Relaxed structures from a DFT study of the Σ3 (11-1)/(-1-15)[1-10] asymmetric tilt grain boundary in CsCl-type RuAl

They can include metastable forms and reference structures, such as a clean host or a free molecule. Learned potentials proposed many of the starting structures, and made any amorphous part.

One form of the boundary (44 Al and 44 Ru atoms), relaxed in r2SCAN:
88
Lattice="4.2186 0 0 -2.1093 10.9604 -0.0029 0 1.2012 25.7158" pbc="T T T"
Al 1.055 1.812 0.005
Al -1.055 5.48 0
Ru 3.164 3.049 0.836
Ru 1.055 6.705 0.855
Ru -1.055 10.343 0.876
Al 3.164 0.618 1.688
Al 1.055 4.26 1.736
Al -1.055 7.914 1.766
Ru 1.055 1.807 2.593
Ru 3.164 5.483 2.587
Ru 1.055 9.148 2.578
Al 3.164 3.045 3.393
Al 1.055 6.706 3.42
Al -1.055 10.333 3.471
Ru 3.164 0.599 4.303
Ru 1.055 4.24 4.33
Ru -1.055 7.92 4.396
Al 3.164 5.542 5.135
Al 1.055 9.131 5.102
Al 1.055 1.799 5.157
Ru 3.164 3.118 6.04
Ru 1.055 6.693 6.062
Ru -1.055 10.395 6.176
Al 1.055 4.282 6.843
Ru 3.164 0.964 6.885
Al -1.055 7.836 7.01
Al 1.055 9.567 7.803
Ru 3.164 5.295 7.862
Al 1.055 0.771 8.369
Ru 1.055 7.207 8.546
Al 3.164 2.871 8.803
Ru -1.055 9.269 9.114
Al 1.055 4.849 9.485
Ru 1.055 11.378 9.665
Al -1.055 6.873 10.017
Ru 1.055 2.425 10.286
Al 1.055 8.927 10.581
Ru 3.164 4.436 10.816
Al -1.055 10.929 11.125
Ru 1.055 6.489 11.434
Al 3.164 2.015 11.72
Ru -1.055 8.509 11.993
Al 1.055 4.049 12.288
Ru 1.055 10.551 12.573
Al 3.164 6.077 12.858
Ru 1.055 1.603 13.143
Al 1.055 8.105 13.428
Ru 3.164 3.646 13.723
Al -1.055 10.139 13.996
Ru 1.055 5.665 14.282
Al 3.164 1.226 14.591
Ru -1.055 7.719 14.9
Al 1.055 3.228 15.135
Ru 1.055 9.729 15.43
Al 3.164 5.282 15.699
Ru 1.055 0.777 16.051
Al 1.055 7.306 16.231
Ru 3.164 2.886 16.602
Al -1.055 9.284 16.913
Ru 1.055 4.947 17.17
Al 1.055 11.383 17.347
Al 1.055 2.588 17.913
Ru -1.055 6.859 17.854
Al 3.164 4.318 18.706
Ru -1.055 11.19 18.831
Al 1.055 7.872 18.873
Ru 3.164 1.76 19.54
Ru 1.055 5.462 19.654
Ru -1.055 9.037 19.676
Al 1.055 3.024 20.614
Al -1.055 6.613 20.581
Al 1.055 10.356 20.559
Ru 3.164 4.234 21.32
Ru 1.055 7.915 21.386
Ru -1.055 11.555 21.413
Al 3.164 1.821 22.245
Al 1.055 5.449 22.296
Al -1.055 9.11 22.323
Ru 1.055 3.007 23.138
Ru -1.055 6.671 23.129
Ru 1.055 10.348 23.123
Al 3.164 4.241 23.95
Al 1.055 7.894 23.98
Al -1.055 11.537 24.028
Ru 3.164 1.812 24.84
Ru 1.055 5.45 24.861
Ru -1.055 9.105 24.88
Al 1.055 10.342 25.711

One form of the boundary (100 Al and 100 Ru atoms), relaxed in r2SCAN:
200
Lattice="8.4373 0 0.0002 2.1093 10.9604 0.0003 0.0067 -0.9821 29.051" pbc="T T T"
Al 1.055 5.48 0
Al 5.273 5.48 0
Al 3.162 9.136 0.006
Al 7.385 9.13 0.004
Ru 5.28 10.352 0.838
Ru 1.055 3.045 0.864
Ru 5.273 3.037 0.871
Ru 3.165 6.701 0.851
Ru 7.382 6.699 0.855
Ru 9.485 10.351 0.859
Al 1.058 0.606 1.711
Al 3.168 4.27 1.726
Al 7.379 4.266 1.727
Al 5.271 7.917 1.724
Al 9.494 7.915 1.73
Al 5.27 0.608 1.758
Ru 3.154 1.823 2.577
Ru 7.392 1.819 2.575
Ru 5.275 5.481 2.582
Ru 9.492 5.479 2.576
Ru 3.165 9.145 2.577
Ru 7.381 9.131 2.579
Al 3.162 6.7 3.434
Al 7.386 6.697 3.437
Al 9.493 10.349 3.424
Al 5.272 10.351 3.414
Al 1.054 3.046 3.462
Al 5.274 3.027 3.48
Ru 3.151 4.273 4.304
Ru 7.397 4.27 4.303
Ru 5.277 7.92 4.308
Ru 9.49 7.913 4.326
Ru 1.056 0.614 4.37
Ru 5.271 0.563 4.374
Al 3.188 1.824 5.092
Al 7.36 1.833 5.086
Al 3.16 9.133 5.128
Al 5.274 5.462 5.157
Al 9.493 5.5 5.157
Al 7.387 9.127 5.156
Ru 3.187 6.778 6.071
Ru 7.362 6.762 6.061
Ru 5.216 10.314 6.05
Ru 9.549 10.345 6.052
Ru 1.059 3.038 6.231
Ru 5.275 2.996 6.158
Al 3.197 4.486 6.728
Al 7.36 4.478 6.731
Al 9.482 7.904 6.848
Al 5.285 7.834 6.907
Al 5.271 0.546 6.993
Ru 1.063 0.602 6.965
Al 7.387 2.245 7.779
Al 3.167 2.256 7.784
Ru 3.161 9.116 7.826
Ru 7.385 9.124 7.839
Ru 5.28 5.196 7.922
Al 1.059 4.512 8.37
Ru 3.088 -0.018 8.532
Ru 7.465 -0.024 8.54
Al 3.15 6.644 8.692
Al 7.408 6.669 8.679
Ru 5.278 2.177 9.026
Ru 1.058 2.074 9.104
Ru 3.229 4.187 9.526
Ru 7.326 4.192 9.52
Al 5.278 8.639 9.48
Al 9.492 8.614 9.471
Al 5.276 -0.279 9.969
Al 3.167 10.617 10.034
Ru 5.281 6.194 10.227
Ru 9.495 6.195 10.19
Al 3.185 1.743 10.53
Al 7.369 1.74 10.529
Ru 3.183 8.172 10.775
Ru 7.369 8.193 10.767
Al 1.058 3.789 11.081
Al 5.279 3.752 11.076
Ru 5.288 10.281 11.402
Ru 9.484 10.266 11.4
Al 3.159 5.772 11.638
Al 7.397 5.781 11.634
Ru 1.057 1.349 11.942
Ru 5.28 1.333 11.943
Al 9.492 7.828 12.236
Al 5.279 7.858 12.28
Ru 3.168 3.375 12.502
Ru 7.387 3.375 12.502
Al 3.17 9.842 12.804
Al 7.383 9.829 12.799
Ru 5.278 5.394 13.077
Ru 9.495 5.395 13.092
Al 7.393 0.947 13.388
Al 3.161 0.951 13.39
Ru 3.166 7.412 13.662
Ru 7.388 7.406 13.665
Al 1.058 2.963 13.948
Al 5.278 2.964 13.951
Ru 9.495 9.459 14.241
Ru 5.277 9.468 14.26
Al 3.169 4.992 14.524
Al 7.385 4.987 14.527
Ru 1.059 0.52 14.81
Ru 5.277 0.511 14.791
Al 5.276 7.015 15.1
Al 9.496 7.016 15.103
Ru 3.166 2.573 15.386
Ru 7.388 2.567 15.389
Al 3.16 9.032 15.663
Al 7.393 9.028 15.661
Ru 1.059 4.584 15.959
Ru 5.275 4.585 15.974
Al 7.384 0.137 16.247
Al 3.171 0.15 16.252
Ru 3.167 6.604 16.549
Ru 7.386 6.604 16.549
Al 5.275 2.121 16.771
Al 1.062 2.151 16.815
Ru 5.274 8.646 17.108
Ru 9.497 8.63 17.109
Al 3.157 4.198 17.417
Al 7.394 4.207 17.413
Ru 5.266 -0.302 17.649
Ru 1.07 -0.287 17.651
Al 5.275 6.227 17.975
Al 9.496 6.19 17.97
Ru 3.185 1.786 18.284
Ru 7.371 1.807 18.276
Al 3.185 8.239 18.522
Al 7.368 8.236 18.521
Ru 5.272 3.785 18.824
Ru 1.059 3.784 18.861
Al 7.387 -0.638 19.017
Al 5.278 10.258 19.082
Ru 3.228 5.787 19.531
Ru 7.325 5.792 19.525
Al 5.276 1.34 19.571
Al 1.062 1.365 19.58
Ru 9.496 7.905 19.947
Ru 5.276 7.802 20.025
Al 3.146 3.31 20.372
Al 7.404 3.335 20.359
Ru 3.089 10.003 20.511
Ru 7.466 9.997 20.519
Al 9.494 5.467 20.681
Ru 5.274 4.783 21.129
Ru 3.168 0.855 21.212
Ru 7.393 0.863 21.225
Al 3.167 7.734 21.272
Al 7.387 7.723 21.267
Al 5.269 2.145 22.144
Al 5.283 9.433 22.058
Ru 9.491 9.377 22.086
Al 1.072 2.075 22.203
Al 3.194 5.501 22.32
Al 7.357 5.493 22.323
Ru 9.494 6.941 22.82
Ru 5.279 6.983 22.893
Ru 1.004 -0.366 22.999
Ru 5.338 -0.335 23.001
Ru 3.192 3.217 22.99
Ru 7.366 3.201 22.98
Al 7.393 0.846 23.923
Al 3.167 0.852 23.895
Al 1.061 4.479 23.894
Al 5.279 4.517 23.894
Al 3.194 8.146 23.965
Al 7.366 8.155 23.959
Ru 1.064 2.066 24.725
Ru 5.277 2.059 24.743
Ru 3.157 5.709 24.748
Ru 7.402 5.706 24.748
Ru 5.282 9.416 24.677
Ru 9.498 9.365 24.681
Al 1.061 -0.37 25.627
Al 5.282 -0.372 25.637
Al 3.168 3.282 25.614
Al 7.392 3.279 25.618
Al 9.5 6.933 25.589
Al 5.28 6.952 25.571
Ru 3.173 0.848 26.472
Ru 7.389 0.834 26.474
Ru 1.062 4.5 26.475
Ru 5.279 4.498 26.469
Ru 3.162 8.16 26.476
Ru 7.4 8.156 26.474
Al 1.06 2.064 27.321
Al 5.283 2.062 27.327
Al 3.175 5.713 27.324
Al 7.386 5.709 27.325
Al 5.284 9.371 27.293
Al 9.496 9.373 27.34
Ru 1.068 -0.372 28.192
Ru 5.274 -0.373 28.213
Ru 3.172 3.28 28.196
Ru 7.389 3.278 28.2
Ru 5.281 6.942 28.18
Ru 9.499 6.934 28.187
Al 3.169 0.849 29.047
Al 7.392 0.843 29.045

One form of the boundary (94 Al and 94 Ru atoms), relaxed in r2SCAN:
188
Lattice="8.4373 0 -0.0004 2.1093 10.9604 0.0017 4.2207 3.9579 27.2985" pbc="T T T"
Ru 7.384 1.814 0.045
Ru 1.055 5.48 0
Ru 5.273 5.48 0
Ru 3.163 1.816 0.051
Al 3.166 6.695 0.835
Al 7.381 6.696 0.831
Al 5.273 3.046 0.881
Al 1.055 3.055 0.888
Al 5.28 10.349 0.891
Al 9.485 10.35 0.912
Ru 1.056 0.613 1.704
Ru 5.272 0.619 1.746
Ru 7.376 4.249 1.733
Ru 3.171 4.252 1.739
Ru 5.272 7.918 1.692
Ru 9.493 7.915 1.686
Al 7.383 9.149 2.493
Al 3.163 9.155 2.509
Al 5.273 5.48 2.571
Al 9.493 5.476 2.561
Al 3.16 1.8 2.664
Al 7.386 1.802 2.661
Ru 3.163 6.729 3.398
Ru 7.384 6.721 3.395
Ru 1.055 3.041 3.475
Ru 5.273 3.038 3.47
Ru 5.27 10.32 3.565
Ru 9.495 10.326 3.567
Al 1.056 0.653 4.223
Al 5.27 7.873 4.248
Al 9.495 7.888 4.239
Al 5.272 0.67 4.332
Al 3.164 4.233 4.264
Al 7.382 4.231 4.26
Ru 9.492 5.521 5.134
Ru 3.164 9.213 5.148
Ru 7.382 9.183 5.085
Ru 5.272 5.488 5.153
Ru 3.109 1.757 5.393
Ru 7.438 1.755 5.393
Al 3.168 6.905 5.878
Al 7.378 6.917 5.884
Al 5.274 3.09 5.998
Al 9.491 3.172 5.99
Al 5.334 9.985 6.248
Al 9.43 9.981 6.252
Ru 3.154 4.688 6.802
Ru 7.39 4.69 6.795
Ru 7.382 11.546 6.928
Al 3.164 11.558 7.056
Ru 5.287 7.074 7.272
Ru 9.478 7.077 7.265
Ru 3.165 9.097 7.723
Al 3.208 2.477 7.797
Al 7.342 2.48 7.794
Ru 7.382 9.092 7.793
Al 5.276 4.661 8.287
Al 9.489 4.682 8.311
Ru 5.264 11.092 8.462
Ru 9.503 11.093 8.459
Al 3.161 6.629 8.74
Al 7.384 6.594 8.759
Ru 5.275 2.14 9.099
Ru 9.494 2.176 9.071
Al 5.268 8.688 9.31
Al 9.498 8.69 9.309
Ru 3.171 4.197 9.666
Ru 7.375 4.187 9.67
Al 7.384 10.664 9.883
Al 11.601 10.675 9.917
Ru 5.269 6.272 10.199
Ru 9.496 6.278 10.211
Al 3.156 1.772 10.529
Al 7.393 1.765 10.53
Ru 3.164 8.262 10.742
Ru 7.382 8.266 10.736
Al 5.269 3.823 11.11
Al 9.495 3.823 11.093
Ru 5.278 10.298 11.326
Ru 9.489 10.298 11.329
Al 3.166 5.838 11.648
Al 7.381 5.84 11.645
Ru 7.383 12.316 11.922
Ru 11.602 12.326 11.934
Al 5.273 7.874 12.206
Al 9.493 7.876 12.209
Ru 3.161 3.404 12.528
Ru 7.385 3.405 12.523
Al 7.382 9.879 12.776
Al 11.603 9.885 12.766
Ru 5.273 5.443 13.087
Ru 9.493 5.444 13.084
Al 5.275 11.92 13.355
Al 9.492 11.925 13.361
Ru 7.383 7.461 13.649
Ru 11.602 7.461 13.649
Al 5.274 2.998 13.937
Al 9.491 3.002 13.943
Ru 5.273 9.479 14.214
Ru 9.493 9.48 14.211
Al 3.163 5.037 14.532
Al 7.384 5.043 14.522
Ru 7.381 11.518 14.776
Ru 11.605 11.519 14.77
Al 5.273 7.046 15.089
Al 9.493 7.049 15.092
Ru 3.164 2.596 15.365
Ru 7.382 2.606 15.376
Al 7.385 9.083 15.653
Al 11.599 9.084 15.65
Ru 5.277 4.625 15.97
Ru 9.488 4.624 15.972
Al 5.27 11.099 16.205
Al 9.497 11.1 16.188
Ru 7.383 6.657 16.562
Ru 11.602 6.66 16.556
Al 7.373 13.158 16.768
Al 11.61 13.151 16.769
Ru 5.27 8.645 17.087
Ru 9.497 8.651 17.099
Al 3.165 4.247 17.381
Al 7.382 4.258 17.415
Ru 7.391 10.736 17.628
Ru 11.594 10.725 17.632
Al 5.268 6.233 17.989
Al 9.498 6.234 17.988
Ru 5.272 12.747 18.227
Ru 9.491 12.783 18.199
Al 7.381 8.328 18.539
Al 11.604 8.293 18.558
Ru 5.263 3.83 18.839
Ru 9.502 3.831 18.836
Al 5.277 10.241 18.987
Al 9.49 10.261 19.011
Ru 7.384 5.83 19.505
Al 7.424 12.443 19.504
Al 11.558 12.445 19.501
Ru 11.601 5.826 19.575
Ru 5.288 7.846 20.033
Ru 9.479 7.848 20.026
Al 11.602 3.365 20.243
Ru 7.384 3.376 20.37
Ru 7.375 10.233 20.503
Ru 11.612 10.235 20.496
Al 5.336 4.942 21.046
Al 9.432 4.938 21.05
Al 5.275 11.75 21.308
Al 9.492 11.832 21.3
Al 7.388 8.005 21.415
Al 11.598 8.017 21.42
Ru 7.328 13.167 21.905
Ru 11.657 13.166 21.905
Ru 9.494 9.434 22.145
Ru 7.384 5.74 22.213
Ru 11.602 5.71 22.15
Ru 5.273 9.401 22.164
Al 9.495 7.05 23.05
Al 7.384 10.692 23.038
Al 11.602 10.689 23.034
Al 9.494 14.253 22.966
Al 5.271 7.035 23.06
Al 13.71 14.269 23.075
Ru 5.271 4.596 23.731
Ru 9.496 4.603 23.733
Ru 9.493 11.885 23.828
Ru 13.711 11.881 23.823
Ru 7.382 8.201 23.904
Ru 11.603 8.193 23.9
Al 7.38 13.121 24.637
Al 11.606 13.123 24.634
Al 5.273 9.447 24.737
Al 9.493 9.443 24.727
Al 7.383 5.774 24.805
Al 11.603 5.767 24.789
Ru 5.273 7.007 25.612
Ru 9.494 7.004 25.606
Ru 7.39 10.674 25.565
Ru 11.595 10.671 25.559
Ru 9.494 14.304 25.552
Ru 13.71 14.309 25.595
Al 5.281 4.573 26.386
Al 9.486 4.573 26.407
Al 9.493 11.877 26.418
Al 13.711 11.868 26.41
Al 7.385 8.227 26.467
Al 11.6 8.227 26.463
Ru 11.603 13.106 27.248
Ru 7.382 13.109 27.253

One form of the boundary (46 Al and 46 Ru atoms), relaxed in r2SCAN:
92
Lattice="4.2186 0 0 -2.1093 10.9604 0 0 -1.646 26.6897" pbc="T T T"
Al -1.055 5.48 0
Al 1.055 9.112 0.031
Ru -1.055 10.355 0.821
Ru 3.164 3.044 0.881
Ru 1.055 6.686 0.866
Al 1.055 4.27 1.733
Al -1.055 7.912 1.681
Al 3.164 0.588 1.759
Ru 1.055 1.838 2.548
Ru -1.055 5.474 2.608
Ru 1.055 9.101 2.637
Al -1.055 10.359 3.324
Al 3.164 3.042 3.468
Al 1.055 6.693 3.455
Ru -1.055 7.904 4.306
Ru 3.164 0.577 4.408
Ru 1.055 4.311 4.374
Al 1.055 2.021 4.991
Al -1.055 5.422 5.174
Al 1.055 9.104 5.257
Al 1.055 -0.184 6.003
Ru 1.055 6.713 6.126
Ru 3.164 2.717 6.227
Ru -1.055 8.545 6.8
Al 1.055 4.275 6.941
Ru 3.164 -0.147 7.266
Ru 1.055 1.821 7.75
Al -1.055 6.257 7.75
Al 1.055 8.303 8.237
Ru 3.164 3.832 8.482
Al -1.055 10.334 8.753
Ru 1.055 5.808 9.04
Al 3.164 1.4 9.299
Ru -1.055 7.914 9.661
Al 1.055 3.405 9.885
Ru 1.055 9.934 10.178
Al -1.055 5.491 10.528
Ru 1.055 1.009 10.724
Al 1.055 7.484 11.059
Ru 3.164 3.03 11.315
Al -1.055 9.545 11.638
Ru 1.055 5.055 11.914
Al 3.164 0.585 12.178
Ru -1.055 7.102 12.515
Al 1.055 2.627 12.754
Ru 1.055 9.113 13.067
Al -1.055 4.657 13.345
Ru 1.055 0.202 13.623
Al 1.055 6.687 13.936
Ru 3.164 2.212 14.175
Al -1.055 8.729 14.512
Ru 1.055 4.259 14.776
Al 3.164 -0.231 15.052
Ru -1.055 6.285 15.375
Al 1.055 1.831 15.631
Ru 1.055 8.305 15.966
Al 3.164 3.823 16.162
Ru 1.055 -0.62 16.511
Al 1.055 5.909 16.804
Ru 3.164 1.4 17.029
Al -1.055 7.915 17.39
Ru 1.055 3.507 17.649
Al 3.164 -1.02 17.937
Ru -1.055 5.482 18.208
Al 1.055 1.011 18.452
Al 3.164 3.057 18.94
Ru 1.055 7.494 18.939
Ru -1.055 9.461 19.423
Al 1.055 5.039 19.748
Ru 3.164 0.769 19.889
Ru -1.055 6.597 20.463
Ru 1.055 2.602 20.563
Al 1.055 9.498 20.687
Al 1.055 0.21 21.433
Al 3.164 3.892 21.516
Al 1.055 7.293 21.699
Ru 1.055 5.003 22.316
Ru -1.055 8.737 22.282
Ru 3.164 1.411 22.384
Al 1.055 2.621 23.235
Al -1.055 6.272 23.221
Al 3.164 -1.045 23.366
Ru 1.055 0.213 24.052
Ru 3.164 3.841 24.081
Ru 1.055 7.476 24.142
Al -1.055 8.726 24.931
Al 3.164 1.402 25.009
Al 1.055 5.044 24.957
Ru 1.055 2.629 25.824
Ru -1.055 6.27 25.808
Ru 3.164 -1.04 25.869
Al 1.055 0.202 26.659

One form of the boundary (44 Al and 44 Ru atoms), relaxed in r2SCAN:
88
Lattice="4.2186 0 0 -2.1093 10.9604 0.0004 0 1.2648 25.6797" pbc="T T T"
Ru 1.055 1.825 0.026
Ru -1.055 5.48 0
Al -1.055 10.353 0.844
Al 3.164 3.043 0.883
Al 1.055 6.699 0.864
Ru 3.164 0.597 1.747
Ru 1.055 4.262 1.725
Ru -1.055 7.926 1.706
Al 1.055 9.13 2.541
Al 1.055 1.832 2.618
Al 3.164 5.47 2.558
Ru 3.164 3.051 3.487
Ru 1.055 6.701 3.456
Ru -1.055 10.335 3.52
Al -1.055 7.924 4.239
Al 3.164 0.599 4.261
Al 1.055 4.265 4.305
Ru 3.164 5.586 5.172
Ru 1.055 9.107 5.2
Ru 1.055 1.794 5.38
Al 3.164 3.298 5.897
Al 1.055 6.646 6.008
Ru -1.055 10.292 6.116
Al 3.164 0.998 6.955
Ru -1.055 7.838 6.965
Al 1.055 3.222 7.525
Ru 1.055 9.65 7.668
Al 3.164 5.344 7.867
Ru 1.055 0.767 8.263
Al 1.055 7.32 8.624
Ru 3.164 2.863 8.723
Al -1.055 9.329 9.181
Ru 1.055 4.898 9.363
Al 1.055 11.382 9.715
Ru -1.055 6.891 9.928
Al 1.055 2.479 10.265
Ru 1.055 8.954 10.564
Al 3.164 4.482 10.807
Ru -1.055 11.001 11.12
Al 1.055 6.523 11.406
Ru 3.164 2.062 11.692
Al -1.055 8.535 11.98
Ru 1.055 4.087 12.263
Al 1.055 10.575 12.557
Ru -1.055 6.113 12.84
Al 1.055 1.651 13.122
Ru 1.055 8.139 13.416
Al 3.164 3.691 13.699
Ru -1.055 10.164 13.988
Al 1.055 5.704 14.274
Ru 3.164 1.225 14.56
Al -1.055 7.744 14.872
Ru 1.055 3.272 15.115
Al 1.055 9.747 15.415
Ru 3.164 5.335 15.752
Al 1.055 0.844 15.964
Ru 1.055 7.328 16.317
Al 3.164 2.897 16.498
Ru -1.055 9.363 16.956
Al 1.055 4.906 17.056
Ru 1.055 11.459 17.417
Al -1.055 6.882 17.813
Ru 1.055 2.576 18.011
Al 1.055 9.004 18.154
Ru 3.164 4.388 18.715
Al -1.055 11.228 18.725
Ru 3.164 1.935 19.564
Al 1.055 5.581 19.671
Al -1.055 8.928 19.783
Ru 1.055 10.432 20.299
Ru 1.055 3.119 20.48
Ru -1.055 6.64 20.508
Al 3.164 4.302 21.44
Al 1.055 7.961 21.374
Al -1.055 11.627 21.418
Ru 3.164 1.891 22.16
Ru 1.055 5.525 22.224
Ru -1.055 9.175 22.193
Al 1.055 3.096 23.138
Al -1.055 6.756 23.122
Al 1.055 10.394 23.062
Ru -1.055 11.629 23.932
Ru 3.164 4.3 23.974
Ru 1.055 7.964 23.954
Al 3.164 1.873 24.835
Al 1.055 5.527 24.816
Al -1.055 9.184 24.796
Ru 1.055 10.402 25.654
